Relaxed point defects in TeCdO4 (Pbcn)

Each is one defect in a periodic cell, named by the atoms that it adds and removes. Nearby atoms may have rearranged, and its site needn't be the most stable one. Unless it was free, the lattice is the bulk crystal's, which may come from another functional.

O in place of one Cd atom (Cd15O65Te16, charge -2), loosely relaxed in r2SCAN:
96
Lattice="10.0519 0 0 5.026 0 -10.0204 0 12.5744 0" pbc="T T T"
O 5.441 4.083 -9.739
O 13.579 5.783 -9.652
O 8.993 12.02 -9.658
O 8.586 5.735 -9.637
O 14.055 11.943 -9.648
O 8.931 2.207 -9.496
O 13.69 8.517 -9.455
O 8.655 8.486 -9.44
O 13.723 2.025 -9.35
Te 10.043 0.923 -8.762
Te 12.557 7.206 -8.77
Cd 7.529 10.425 -8.759
Te 5.008 0.958 -8.744
Cd 10.053 4.17 -8.743
Te 7.511 7.203 -8.727
Cd 12.588 10.424 -8.734
O 6.255 2.079 -8.06
O 11.422 8.502 -8.071
O 11.128 2.223 -8.026
O 6.4 8.528 -8.046
O 6.063 11.954 -7.871
O 11.117 12.034 -7.869
O 11.489 5.742 -7.849
O 6.471 5.799 -7.827
O 8.99 0.543 -7.159
O 3.986 0.513 -7.103
O 8.606 6.868 -7.132
O 13.589 6.862 -7.141
O 8.661 4.101 -6.95
O 8.935 10.377 -6.957
O 3.656 4.07 -6.858
O 3.881 10.344 -6.911
Cd 7.517 2.165 -6.271
Cd 12.612 2.178 -6.307
Te 7.511 5.387 -6.268
Te 12.567 5.356 -6.258
Cd 5.014 8.405 -6.266
Cd 10.048 8.431 -6.268
Te 5.045 11.631 -6.261
Te 10.067 11.666 -6.262
O 11.201 10.382 -5.561
O 6.44 4.088 -5.498
O 11.379 4.116 -5.541
O 6.175 10.346 -5.549
O 11.114 0.566 -5.368
O 11.508 6.874 -5.375
O 6.117 0.521 -5.342
O 6.459 6.852 -5.332
O 8.58 5.756 -4.655
O 9.006 12.015 -4.657
O 3.559 5.769 -4.634
O 4.008 11.989 -4.626
O 8.908 2.193 -4.459
O 3.9 2.167 -4.433
O 3.649 8.516 -4.444
O 8.665 8.49 -4.447
Te 5.055 0.892 -3.753
Te 10.049 0.916 -3.757
Cd 5.022 4.142 -3.771
Cd 10.026 4.164 -3.766
Te 2.497 7.227 -3.774
Cd 7.553 10.418 -3.754
Te 7.528 7.203 -3.738
Cd 2.519 10.442 -3.735
O 11.179 2.204 -3.06
O 6.168 2.183 -3.032
O 6.408 8.504 -3.034
O 11.435 8.521 -3.049
O 11.49 5.79 -2.9
O 11.111 12.034 -2.858
O 6.471 5.753 -2.834
O 6.109 12.005 -2.83
O 8.985 0.54 -2.158
O 3.575 6.856 -2.157
O 3.986 0.514 -2.149
O 8.597 6.853 -2.143
O 3.617 4.049 -1.997
O 8.606 4.093 -2.019
O 8.939 10.363 -1.962
O 3.915 10.358 -1.932
Cd 2.555 2.07 -1.285
Te 2.542 5.408 -1.289
Cd 7.573 2.171 -1.218
Te 7.54 5.382 -1.217
Cd 5.024 8.425 -1.214
Cd 10.054 8.427 -1.224
Te 5.046 11.644 -1.23
Te 10.054 11.656 -1.234
O 1.227 3.937 -0.797
O 6.379 4.093 -0.555
O 1.178 10.376 -0.592
O 6.174 10.366 -0.52
O 1.02 0.57 -0.373
O 6.434 6.86 -0.352
O 6.08 0.551 -0.343
O 1.451 6.87 -0.328

O in place of one Cd atom (Cd15O65Te16, charge +1, atomic moments summing to 0.9 μB), loosely relaxed in r2SCAN:
96
Lattice="10.0519 0 0 5.026 0 -10.0204 0 12.5744 0" pbc="T T T"
O 8.62 5.733 -9.684
O 13.603 5.735 -9.652
O 9.008 12.035 -9.671
O 13.923 12.102 -9.688
O 8.681 8.461 -9.465
O 13.68 8.499 -9.463
O 8.882 2.199 -9.436
O 14.077 2.388 -9.294
Te 5.026 0.752 -8.77
Te 10.053 0.931 -8.772
O 5.036 3.295 -8.761
Cd 10.052 4.161 -8.77
Te 7.535 7.172 -8.758
Te 12.57 7.171 -8.778
Cd 7.609 10.368 -8.803
Cd 12.495 10.368 -8.738
O 6.04 2.378 -8.239
O 11.224 2.198 -8.106
O 6.422 8.5 -8.077
O 11.423 8.461 -8.074
O 6.502 5.736 -7.886
O 11.485 5.731 -7.854
O 11.095 12.034 -7.871
O 6.179 12.098 -7.854
O 4.012 0.579 -7.172
O 8.618 6.825 -7.159
O 13.602 6.832 -7.152
O 8.995 0.595 -7.142
O 8.67 4.052 -6.969
O 3.968 10.404 -7.045
O 3.572 4.031 -6.85
O 8.893 10.402 -6.94
Te 7.525 5.358 -6.296
Cd 5.034 8.377 -6.296
Cd 10.035 8.428 -6.276
Te 10.041 11.676 -6.255
Cd 12.487 2.188 -6.218
Te 12.533 5.404 -6.248
Te 5.06 11.635 -6.225
Cd 7.619 2.191 -6.116
O 6.408 4.049 -5.588
O 6.188 10.35 -5.563
O 11.193 10.396 -5.581
O 11.377 4.128 -5.525
O 6.076 0.567 -5.399
O 11.105 0.573 -5.36
O 6.468 6.808 -5.36
O 11.488 6.873 -5.352
O 8.581 5.701 -4.672
O 3.554 5.777 -4.655
O 3.967 12.017 -4.673
O 8.998 12.054 -4.631
O 3.851 2.193 -4.464
O 3.635 8.527 -4.49
O 8.67 8.461 -4.458
O 8.924 2.238 -4.351
Te 5.003 0.93 -3.779
Cd 5.014 4.195 -3.837
Te 2.511 7.241 -3.76
Te 7.54 7.161 -3.76
Cd 2.512 10.421 -3.76
Cd 7.54 10.378 -3.761
Te 10.075 0.934 -3.74
Cd 10.065 4.196 -3.682
O 6.153 2.236 -3.17
O 11.228 2.195 -3.055
O 6.41 8.46 -3.06
O 11.439 8.527 -3.03
O 1.472 5.777 -2.863
O 6.078 12.05 -2.889
O 6.5 5.702 -2.847
O 11.11 12.018 -2.848
O 3.972 0.572 -2.16
O 8.611 6.806 -2.158
O 3.587 6.875 -2.168
O 9.002 0.572 -2.12
O 3.702 4.129 -1.994
O 8.888 10.353 -1.956
O 8.671 4.048 -1.931
O 3.882 10.395 -1.938
Cd 7.456 2.192 -1.404
Cd 2.592 2.189 -1.302
Te 2.546 5.405 -1.27
Te 10.017 11.639 -1.297
Te 5.036 11.674 -1.266
Te 7.553 5.356 -1.221
Cd 5.043 8.426 -1.244
Cd 10.044 8.377 -1.223
O 1.458 4.031 -0.666
O 6.408 4.051 -0.55
O 6.182 10.399 -0.579
O 1.056 10.406 -0.476
O 6.084 0.592 -0.379
O 1.477 6.832 -0.365
O 6.461 6.825 -0.358
O 1.015 0.58 -0.347

O in place of one Cd atom (Cd15O65Te16, charge -1, atomic moments summing to 0.8 μB), loosely relaxed in r2SCAN:
96
Lattice="10.0519 0 0 5.026 0 -10.0204 0 12.5744 0" pbc="T T T"
O 5.53 4.148 -9.672
O 13.573 5.759 -9.658
O 8.994 12.013 -9.668
O 8.561 5.697 -9.648
O 14.051 11.944 -9.65
O 8.918 2.199 -9.507
O 8.646 8.458 -9.456
O 13.746 2.047 -9.381
O 13.697 8.49 -9.449
Te 10.037 0.915 -8.77
Te 5.001 0.955 -8.754
Te 12.562 7.186 -8.767
Cd 7.529 10.435 -8.766
Cd 10.068 4.144 -8.74
Te 7.51 7.204 -8.701
Cd 12.587 10.417 -8.735
O 6.231 2.125 -8.097
O 6.387 8.529 -8.066
O 11.425 8.483 -8.075
O 11.129 2.214 -8.039
O 11.496 5.731 -7.85
O 6.068 11.978 -7.874
O 11.113 12.033 -7.873
O 6.473 5.799 -7.824
O 8.984 0.54 -7.167
O 3.985 0.522 -7.111
O 8.617 6.863 -7.133
O 13.588 6.851 -7.134
O 8.661 4.101 -6.958
O 8.935 10.374 -6.965
O 3.885 10.35 -6.921
O 3.665 4.064 -6.847
Cd 7.512 2.16 -6.293
Cd 12.606 2.169 -6.307
Te 12.568 5.344 -6.252
Te 7.517 5.381 -6.26
Cd 5.013 8.418 -6.268
Cd 10.056 8.441 -6.266
Te 5.044 11.64 -6.269
Te 10.064 11.666 -6.265
O 6.178 10.355 -5.563
O 11.202 10.385 -5.562
O 6.439 4.085 -5.5
O 11.378 4.11 -5.535
O 6.11 0.536 -5.351
O 11.108 0.57 -5.369
O 11.497 6.855 -5.361
O 6.467 6.853 -5.341
O 9.002 12.016 -4.662
O 3.552 5.762 -4.613
O 8.582 5.753 -4.649
O 4.008 11.997 -4.634
O 8.898 2.191 -4.459
O 3.643 8.52 -4.452
O 3.886 2.174 -4.416
O 8.671 8.488 -4.447
Te 5.054 0.895 -3.759
Te 10.042 0.914 -3.759
Cd 5.011 4.129 -3.767
Cd 10.008 4.149 -3.776
Te 2.5 7.231 -3.786
Cd 7.552 10.422 -3.765
Te 7.528 7.208 -3.742
Cd 2.518 10.454 -3.735
O 6.157 2.194 -3.032
O 11.161 2.212 -3.046
O 6.4 8.502 -3.046
O 11.436 8.505 -3.042
O 11.109 12.037 -2.86
O 6.47 5.743 -2.846
O 1.449 5.771 -2.841
O 6.111 12.013 -2.841
O 3.989 0.507 -2.157
O 8.979 0.536 -2.162
O 3.595 6.878 -2.155
O 8.583 6.852 -2.14
O 8.651 4.106 -1.959
O 8.933 10.363 -1.965
O 3.558 4.072 -1.936
O 3.923 10.354 -1.937
Cd 2.551 2.026 -1.305
Te 2.568 5.481 -1.28
Cd 7.563 2.161 -1.229
Te 7.522 5.383 -1.221
Cd 5.057 8.448 -1.207
Cd 10.033 8.437 -1.234
Te 5.053 11.645 -1.237
Te 10.048 11.656 -1.238
O 1.292 3.989 -0.705
O 6.36 4.089 -0.577
O 1.169 10.371 -0.593
O 6.186 10.371 -0.526
O 1.019 0.566 -0.376
O 6.077 0.55 -0.35
O 1.454 6.828 -0.338
O 6.433 6.851 -0.344

O in place of one Te atom (Cd16O65Te15, charge +2), loosely relaxed in r2SCAN:
96
Lattice="10.0519 0 0 5.026 0 -10.0204 0 12.5744 0" pbc="T T T"
O 13.578 5.749 -9.682
O 8.624 5.76 -9.66
O 13.884 11.906 -9.727
O 9.01 12.02 -9.671
O 8.665 8.547 -9.451
O 13.692 8.475 -9.497
O 8.891 2.199 -9.435
O 14.162 2.308 -9.331
Te 10.054 0.903 -8.774
Cd 10.055 4.14 -8.766
Cd 5.03 4.431 -8.77
Te 7.566 7.21 -8.755
Te 12.542 7.215 -8.786
Cd 12.595 10.44 -8.813
O 5.031 1.584 -8.746
Cd 7.509 10.437 -8.731
O 5.948 2.318 -8.165
O 11.213 2.201 -8.108
O 11.441 8.55 -8.09
O 6.418 8.473 -8.041
O 6.529 5.75 -7.851
O 11.482 5.769 -7.873
O 11.096 12.022 -7.871
O 6.226 11.906 -7.815
O 8.631 6.825 -7.153
O 13.61 6.838 -7.182
O 3.923 0.481 -7.112
O 9.005 0.576 -7.149
O 8.673 4.039 -6.958
O 3.64 4.09 -7.005
O 3.911 10.314 -7.005
O 8.909 10.374 -6.954
Te 5.033 11.699 -6.383
Cd 12.6 2.09 -6.301
Te 12.556 5.365 -6.274
Cd 5.026 8.421 -6.252
Te 10.044 11.681 -6.255
Te 7.57 5.351 -6.247
Cd 10.057 8.432 -6.248
Cd 7.591 2.112 -6.126
O 11.443 4.043 -5.592
O 6.404 4.053 -5.599
O 11.163 10.362 -5.572
O 6.078 10.361 -5.542
O 6.083 0.566 -5.393
O 6.495 6.817 -5.368
O 11.503 6.82 -5.365
O 11.113 0.535 -5.349
O 3.563 5.719 -4.668
O 3.996 11.991 -4.677
O 8.981 12.031 -4.651
O 8.607 5.712 -4.639
O 3.867 2.194 -4.488
O 3.647 8.477 -4.456
O 8.961 2.205 -4.385
O 8.672 8.484 -4.444
Te 4.998 0.879 -3.803
Cd 4.991 4.122 -3.776
Te 2.517 7.186 -3.757
Te 7.535 7.189 -3.755
Cd 2.518 10.435 -3.766
Cd 7.538 10.429 -3.765
Te 10.082 0.883 -3.714
Cd 10.09 4.125 -3.736
O 6.119 2.198 -3.131
O 6.402 8.481 -3.066
O 11.441 8.482 -3.06
O 11.225 2.185 -3.031
O 6.469 5.705 -2.873
O 6.101 12.022 -2.871
O 1.462 5.722 -2.845
O 11.083 11.981 -2.847
O 3.964 0.537 -2.171
O 3.583 6.812 -2.151
O 9.002 0.572 -2.122
O 8.583 6.816 -2.145
O 8.986 10.37 -1.977
O 3.63 4.042 -1.924
O 8.679 4.055 -1.909
O 3.914 10.362 -1.946
Cd 7.493 2.112 -1.391
Te 7.509 5.353 -1.264
Cd 5.016 8.428 -1.272
Cd 10.05 8.416 -1.275
Te 5.032 11.685 -1.269
Cd 2.471 2.087 -1.21
Te 2.521 5.364 -1.236
Te 10.049 11.694 -1.145
O 6.411 4.035 -0.556
O 6.165 10.373 -0.564
O 1.386 4.085 -0.511
O 1.108 10.299 -0.522
O 1.115 0.457 -0.407
O 6.078 0.576 -0.377
O 6.446 6.824 -0.361
O 1.47 6.835 -0.334

O in place of one Te atom (Cd16O65Te15, charge -2), loosely relaxed in r2SCAN:
96
Lattice="10.0519 0 0 5.026 0 -10.0204 0 12.5744 0" pbc="T T T"
O 13.791 11.995 -9.835
O 8.599 5.734 -9.661
O 13.603 5.737 -9.679
O 9.001 12.023 -9.66
O 13.694 8.461 -9.511
O 8.892 2.206 -9.437
O 14.142 2.261 -9.351
O 8.683 8.503 -9.45
Te 10.053 0.914 -8.774
O 5.037 1.47 -8.775
Cd 10.049 4.12 -8.773
Cd 5.022 4.311 -8.775
Te 7.553 7.218 -8.764
Te 12.551 7.218 -8.782
Cd 7.434 10.496 -8.751
Cd 12.664 10.495 -8.79
O 5.983 2.274 -8.203
O 11.212 2.209 -8.111
O 11.424 8.505 -8.094
O 6.411 8.462 -8.035
O 6.498 5.736 -7.87
O 11.502 5.735 -7.889
O 11.106 12.029 -7.88
O 6.327 12.002 -7.695
O 9.023 0.578 -7.162
O 8.611 6.802 -7.156
O 13.611 6.843 -7.172
O 3.946 0.508 -7.074
O 8.628 4.027 -6.996
O 3.654 4.098 -6.983
O 3.945 10.338 -6.989
O 8.953 10.36 -6.977
Te 5.076 11.72 -6.387
Cd 12.652 2.062 -6.318
Te 7.538 5.337 -6.269
Te 12.56 5.366 -6.278
Cd 10.058 8.457 -6.28
Te 10.067 11.659 -6.271
Cd 7.527 2.053 -6.233
Cd 5.048 8.516 -6.217
O 6.382 4.048 -5.605
O 11.429 4.07 -5.609
O 11.203 10.369 -5.567
O 11.12 0.546 -5.38
O 6.479 6.8 -5.367
O 11.504 6.833 -5.377
O 6.069 10.401 -5.43
O 6.106 0.616 -5.306
O 3.561 5.72 -4.661
O 8.589 5.677 -4.658
O 8.989 12.041 -4.702
O 3.998 12.032 -4.643
O 8.959 2.208 -4.495
O 8.672 8.441 -4.477
O 3.857 2.221 -4.426
O 3.652 8.478 -4.441
Te 4.994 0.901 -3.769
Te 10.072 0.903 -3.753
Cd 4.996 4.101 -3.763
Cd 10.076 4.101 -3.767
Te 2.511 7.2 -3.765
Te 7.539 7.173 -3.764
Cd 2.51 10.495 -3.758
Cd 7.537 10.463 -3.759
O 11.206 2.225 -3.096
O 6.407 8.443 -3.052
O 11.425 8.48 -3.084
O 6.102 2.211 -3.029
O 1.461 5.723 -2.866
O 6.485 5.679 -2.869
O 11.075 12.037 -2.878
O 6.084 12.043 -2.82
O 8.963 0.614 -2.213
O 3.57 6.83 -2.152
O 8.595 6.798 -2.161
O 3.951 0.541 -2.14
O 9.008 10.4 -2.089
O 3.877 10.365 -1.955
O 8.689 4.045 -1.923
O 3.643 4.069 -1.921
Cd 7.54 2.058 -1.301
Te 7.535 5.336 -1.259
Cd 10.03 8.514 -1.307
Te 5.012 11.657 -1.25
Cd 2.426 2.068 -1.213
Te 2.513 5.365 -1.25
Cd 5.017 8.453 -1.25
Te 10.002 11.722 -1.135
O 6.129 10.357 -0.55
O 1.081 0.512 -0.452
O 6.444 4.029 -0.529
O 1.364 4.1 -0.546
O 1.088 10.341 -0.542
O 6.057 0.577 -0.363
O 1.466 6.846 -0.354
O 6.466 6.805 -0.37

O in place of one Te atom (Cd16O65Te15, charge +1, atomic moments summing to 2.6 μB), loosely relaxed in r2SCAN:
96
Lattice="10.0519 0 0 5.026 0 -10.0204 0 12.5744 0" pbc="T T T"
O 8.61 5.731 -9.659
O 13.579 5.76 -9.689
O 13.927 11.889 -9.735
O 9.023 12.016 -9.671
O 8.71 8.493 -9.469
O 13.672 8.482 -9.489
O 8.878 2.191 -9.427
O 14.173 2.315 -9.346
Te 10.051 0.91 -8.766
Cd 10.048 4.127 -8.763
Cd 5.024 4.428 -8.765
Te 7.581 7.21 -8.757
Te 12.527 7.214 -8.774
Cd 7.584 10.412 -8.785
O 5.038 1.588 -8.744
Cd 12.55 10.429 -8.748
O 5.959 2.324 -8.163
O 11.213 2.202 -8.112
O 6.437 8.484 -8.065
O 11.401 8.503 -8.08
O 11.49 5.737 -7.88
O 6.525 5.756 -7.852
O 11.087 12.025 -7.865
O 6.224 11.851 -7.761
O 3.86 0.446 -7.165
O 8.634 6.816 -7.15
O 13.607 6.835 -7.18
O 8.997 0.577 -7.144
O 8.659 4.034 -6.959
O 3.641 4.09 -6.995
O 3.861 10.304 -6.941
O 8.912 10.373 -6.941
Te 4.942 11.702 -6.352
Cd 12.598 2.105 -6.305
Te 7.566 5.356 -6.251
Te 12.551 5.364 -6.274
Cd 5.029 8.437 -6.275
Cd 10.061 8.442 -6.244
Te 10.04 11.67 -6.249
Cd 7.572 2.111 -6.133
O 6.399 4.063 -5.599
O 11.431 4.059 -5.587
O 6.144 10.436 -5.613
O 11.175 10.379 -5.558
O 6.032 0.593 -5.419
O 11.098 0.558 -5.357
O 6.497 6.826 -5.374
O 11.507 6.827 -5.362
O 3.564 5.716 -4.667
O 8.604 5.715 -4.639
O 3.973 11.989 -4.65
O 8.978 12.045 -4.641
O 3.849 2.198 -4.464
O 8.944 2.213 -4.382
O 3.658 8.467 -4.444
O 8.681 8.491 -4.438
Te 4.997 0.905 -3.804
Cd 4.988 4.127 -3.781
Te 2.519 7.181 -3.756
Te 7.537 7.197 -3.766
Cd 2.516 10.411 -3.761
Cd 7.536 10.436 -3.773
Te 10.079 0.9 -3.726
Cd 10.09 4.131 -3.734
O 6.137 2.21 -3.134
O 6.401 8.494 -3.086
O 11.435 8.467 -3.053
O 11.215 2.188 -3.03
O 6.476 5.716 -2.879
O 6.096 12.039 -2.884
O 11.08 11.98 -2.873
O 1.463 5.717 -2.847
O 3.986 0.555 -2.162
O 9.028 0.586 -2.098
O 3.58 6.813 -2.149
O 8.578 6.828 -2.149
O 3.641 4.042 -1.927
O 8.679 4.061 -1.912
O 3.899 10.379 -1.946
O 8.963 10.383 -1.933
Cd 7.49 2.123 -1.373
Te 7.509 5.354 -1.266
Cd 5.028 8.445 -1.279
Cd 10.041 8.4 -1.259
Te 5.045 11.673 -1.272
Cd 2.475 2.088 -1.204
Te 2.526 5.353 -1.245
Te 10.085 11.704 -1.187
O 6.411 4.04 -0.553
O 1.141 10.297 -0.589
O 6.187 10.383 -0.583
O 1.382 4.081 -0.519
O 1.209 0.35 -0.353
O 6.081 0.58 -0.369
O 6.451 6.819 -0.368
O 1.476 6.828 -0.337

O in place of one Te atom (Cd16O65Te15, charge -1, atomic moments summing to 0.9 μB), loosely relaxed in r2SCAN:
96
Lattice="10.0519 0 0 5.026 0 -10.0204 0 12.5744 0" pbc="T T T"
O 13.847 11.992 -9.799
O 8.608 5.745 -9.661
O 13.586 5.749 -9.682
O 8.996 12.032 -9.668
O 8.689 8.514 -9.453
O 13.686 8.47 -9.505
O 8.888 2.207 -9.434
O 14.137 2.335 -9.35
Te 10.051 0.913 -8.776
O 5.028 1.574 -8.776
Cd 10.049 4.132 -8.773
Cd 5.025 4.378 -8.77
Te 7.567 7.227 -8.757
Te 12.535 7.225 -8.784
Cd 7.45 10.485 -8.768
Cd 12.65 10.485 -8.777
O 5.971 2.336 -8.199
O 11.211 2.207 -8.112
O 11.414 8.514 -8.092
O 6.416 8.472 -8.04
O 6.515 5.749 -7.864
O 11.491 5.744 -7.885
O 11.106 12.033 -7.88
O 6.258 11.994 -7.744
O 9.02 0.581 -7.155
O 8.622 6.808 -7.152
O 13.603 6.841 -7.18
O 3.916 0.468 -7.036
O 8.647 4.029 -6.988
O 3.638 4.104 -6.979
O 3.945 10.317 -6.96
O 8.935 10.376 -6.967
Te 5.113 11.65 -6.359
Cd 12.594 2.123 -6.302
Te 7.554 5.338 -6.264
Te 12.548 5.378 -6.274
Cd 10.052 8.458 -6.273
Te 10.065 11.663 -6.266
Cd 7.541 2.074 -6.214
Cd 5.037 8.442 -6.232
O 6.393 4.046 -5.611
O 11.416 4.083 -5.596
O 11.204 10.375 -5.57
O 11.121 0.549 -5.362
O 6.487 6.793 -5.368
O 11.502 6.841 -5.375
O 6.114 10.341 -5.45
O 6.115 0.579 -5.334
O 3.558 5.726 -4.663
O 8.595 5.678 -4.65
O 4 12.02 -4.692
O 9.002 12.035 -4.678
O 3.866 2.211 -4.466
O 8.962 2.208 -4.46
O 8.677 8.438 -4.466
O 3.654 8.48 -4.442
Te 5.002 0.901 -3.791
Cd 4.998 4.117 -3.782
Te 2.511 7.202 -3.765
Te 7.539 7.169 -3.763
Cd 7.539 10.431 -3.762
Cd 2.513 10.467 -3.763
Te 10.071 0.898 -3.733
Cd 10.079 4.114 -3.742
O 6.111 2.211 -3.065
O 11.209 2.208 -3.062
O 6.402 8.438 -3.058
O 11.423 8.481 -3.082
O 1.465 5.729 -2.861
O 6.483 5.679 -2.873
O 6.074 12.037 -2.85
O 11.077 12.016 -2.835
O 3.951 0.551 -2.164
O 8.958 0.577 -2.191
O 3.569 6.84 -2.151
O 8.59 6.791 -2.157
O 8.963 10.34 -2.072
O 3.873 10.376 -1.957
O 8.684 4.044 -1.916
O 3.659 4.082 -1.931
Cd 7.536 2.076 -1.315
Te 7.523 5.334 -1.26
Te 2.526 5.375 -1.251
Cd 10.039 8.441 -1.292
Cd 5.024 8.458 -1.254
Te 5.011 11.666 -1.261
Cd 2.48 2.124 -1.225
Te 9.964 11.651 -1.167
O 1.08 10.317 -0.565
O 6.14 10.377 -0.561
O 1.109 0.468 -0.49
O 6.428 4.028 -0.536
O 1.381 4.104 -0.545
O 6.057 0.583 -0.373
O 6.457 6.808 -0.372
O 1.476 6.842 -0.343

O in place of one Te atom (Cd16O65Te15, charge -3, atomic moments summing to 0.9 μB), loosely relaxed in r2SCAN:
96
Lattice="10.0519 0 0 5.026 0 -10.0204 0 12.5744 0" pbc="T T T"
O 13.816 12.006 -9.877
O 8.598 5.734 -9.658
O 13.604 5.75 -9.682
O 9.011 12.021 -9.653
O 8.904 2.213 -9.452
O 13.686 8.467 -9.511
O 14.109 2.369 -9.354
O 8.689 8.505 -9.45
Te 10.052 0.916 -8.773
O 5.027 1.559 -8.778
Cd 10.051 4.116 -8.773
Cd 5.025 4.336 -8.772
Te 7.556 7.226 -8.767
Te 12.549 7.225 -8.778
Cd 7.396 10.541 -8.766
Cd 12.705 10.54 -8.778
O 5.995 2.369 -8.197
O 11.201 2.214 -8.096
O 11.416 8.505 -8.094
O 6.418 8.468 -8.034
O 11.504 5.733 -7.89
O 6.499 5.75 -7.866
O 11.093 12.021 -7.89
O 6.289 12.008 -7.665
O 9.004 0.574 -7.183
O 8.614 6.805 -7.155
O 13.61 6.845 -7.17
O 3.803 0.385 -7.008
O 8.625 4.031 -7.003
O 3.662 4.106 -6.959
O 3.949 10.274 -6.975
O 8.94 10.356 -6.998
Te 5.021 11.718 -6.371
Cd 7.468 2.033 -6.309
Cd 12.69 2.051 -6.328
Te 7.54 5.337 -6.269
Te 12.558 5.367 -6.272
Cd 10.053 8.462 -6.286
Te 10.053 11.658 -6.287
Cd 5.069 8.508 -6.205
O 6.388 4.059 -5.591
O 11.421 4.075 -5.608
O 11.186 10.364 -5.579
O 11.095 0.551 -5.414
O 6.481 6.802 -5.365
O 11.505 6.838 -5.38
O 6.053 10.403 -5.417
O 6.088 0.623 -5.296
O 3.56 5.722 -4.654
O 8.592 5.682 -4.659
O 8.958 12.043 -4.736
O 4.025 12.001 -4.554
O 8.943 2.201 -4.538
O 8.667 8.443 -4.48
O 3.875 2.219 -4.4
O 3.657 8.476 -4.432
Te 10.058 0.899 -3.783
Cd 10.063 4.084 -3.78
Te 2.512 7.2 -3.764
Te 7.538 7.175 -3.764
Cd 2.511 10.496 -3.76
Cd 7.538 10.477 -3.763
Te 5.014 0.897 -3.74
Cd 5.013 4.083 -3.747
O 11.195 2.221 -3.122
O 11.418 8.476 -3.093
O 6.128 2.201 -2.988
O 6.408 8.442 -3.047
O 11.049 12.004 -2.97
O 1.464 5.723 -2.872
O 6.484 5.683 -2.867
O 6.116 12.041 -2.787
O 8.985 0.623 -2.227
O 8.594 6.801 -2.162
O 3.981 0.549 -2.109
O 3.569 6.837 -2.147
O 9.023 10.402 -2.107
O 3.654 4.075 -1.918
O 8.687 4.057 -1.938
O 3.891 10.362 -1.943
Te 7.536 5.336 -1.257
Te 2.518 5.366 -1.254
Cd 10.007 8.507 -1.321
Cd 7.603 2.035 -1.22
Cd 2.384 2.052 -1.198
Cd 5.023 8.46 -1.241
Te 5.024 11.656 -1.235
Te 10.055 11.717 -1.155
O 1.36 4.108 -0.567
O 1.221 0.384 -0.517
O 6.45 4.031 -0.523
O 1.076 10.274 -0.55
O 6.136 10.353 -0.525
O 1.468 6.846 -0.355
O 6.464 6.806 -0.37
O 6.076 0.571 -0.342

Cd in place of one O atom (Cd17O63Te16, charge +2), loosely relaxed in r2SCAN:
96
Lattice="10.0519 0 0 5.026 0 -10.0204 0 12.5744 0" pbc="T T T"
O 13.557 5.864 -9.719
O 9.029 12.017 -9.652
O 8.585 5.661 -9.632
O 14.082 12.096 -9.648
O 8.939 2.182 -9.524
O 13.99 2.258 -9.485
O 13.645 8.539 -9.471
O 8.648 8.429 -9.446
Cd 4.667 4.283 -8.898
Te 10.091 0.883 -8.763
Te 5.109 0.956 -8.779
Cd 10.203 4.166 -8.761
Te 7.506 7.152 -8.762
Te 12.491 7.276 -8.773
Cd 7.537 10.381 -8.761
Cd 12.588 10.489 -8.788
Cd 7.178 2.963 -8.517
O 11.191 2.211 -8.091
O 6.358 8.408 -8.056
O 11.363 8.547 -8.063
O 6.432 5.607 -7.9
O 11.469 5.782 -7.873
O 6.122 11.972 -7.854
O 11.112 12.031 -7.836
O 4.023 0.58 -7.157
O 8.989 0.611 -7.161
O 8.542 6.745 -7.15
O 13.563 6.859 -7.17
O 8.543 3.966 -7.068
O 3.603 4.1 -6.959
O 3.847 10.365 -6.967
O 8.885 10.403 -6.944
Te 7.462 5.321 -6.268
Te 12.516 5.398 -6.258
Cd 10.021 8.441 -6.272
Te 5.021 11.624 -6.296
Cd 12.564 2.138 -6.238
Cd 4.972 8.429 -6.249
Te 10.03 11.668 -6.238
Cd 7.598 2.037 -5.805
O 6.356 3.968 -5.617
O 11.359 4.094 -5.627
O 6.13 10.336 -5.564
O 11.136 10.377 -5.517
O 6.09 0.518 -5.383
O 11.094 0.569 -5.369
O 6.401 6.758 -5.39
O 11.459 6.829 -5.327
O 8.522 5.657 -4.683
O 3.984 12.006 -4.67
O 3.519 5.702 -4.642
O 8.967 12.097 -4.645
O 8.617 8.452 -4.525
O 3.892 2.168 -4.425
O 3.623 8.452 -4.424
O 8.986 2.26 -4.264
Te 5.044 0.867 -3.771
Cd 4.987 4.105 -3.766
Te 7.475 7.197 -3.801
Cd 2.533 10.395 -3.762
Cd 7.548 10.412 -3.772
Te 10.121 0.9 -3.714
Cd 10.077 4.175 -3.731
Te 2.482 7.176 -3.725
O 6.214 2.166 -3.134
O 11.276 2.216 -3.127
O 6.348 8.483 -3.112
O 11.405 8.452 -3.016
O 6.434 5.716 -2.898
O 6.11 11.997 -2.863
O 11.15 11.998 -2.866
O 1.438 5.676 -2.802
O 4.015 0.507 -2.16
O 8.532 6.867 -2.198
O 9.072 0.572 -2.116
O 3.555 6.789 -2.127
O 3.633 4.037 -1.937
O 8.709 4.155 -1.886
O 3.897 10.362 -1.926
O 8.924 10.396 -1.944
Cd 2.595 2.05 -1.473
Cd 7.578 2.158 -1.299
Te 7.488 5.418 -1.29
Cd 4.986 8.433 -1.275
Te 2.524 5.332 -1.226
Cd 10.012 8.425 -1.235
Te 5.06 11.632 -1.247
Te 10.092 11.645 -1.234
O 6.406 4.086 -0.591
O 1.13 10.328 -0.527
O 6.189 10.352 -0.549
O 1.142 0.523 -0.403
O 6.101 0.559 -0.358
O 1.446 3.987 -0.404
O 6.411 6.86 -0.367
O 1.429 6.755 -0.342
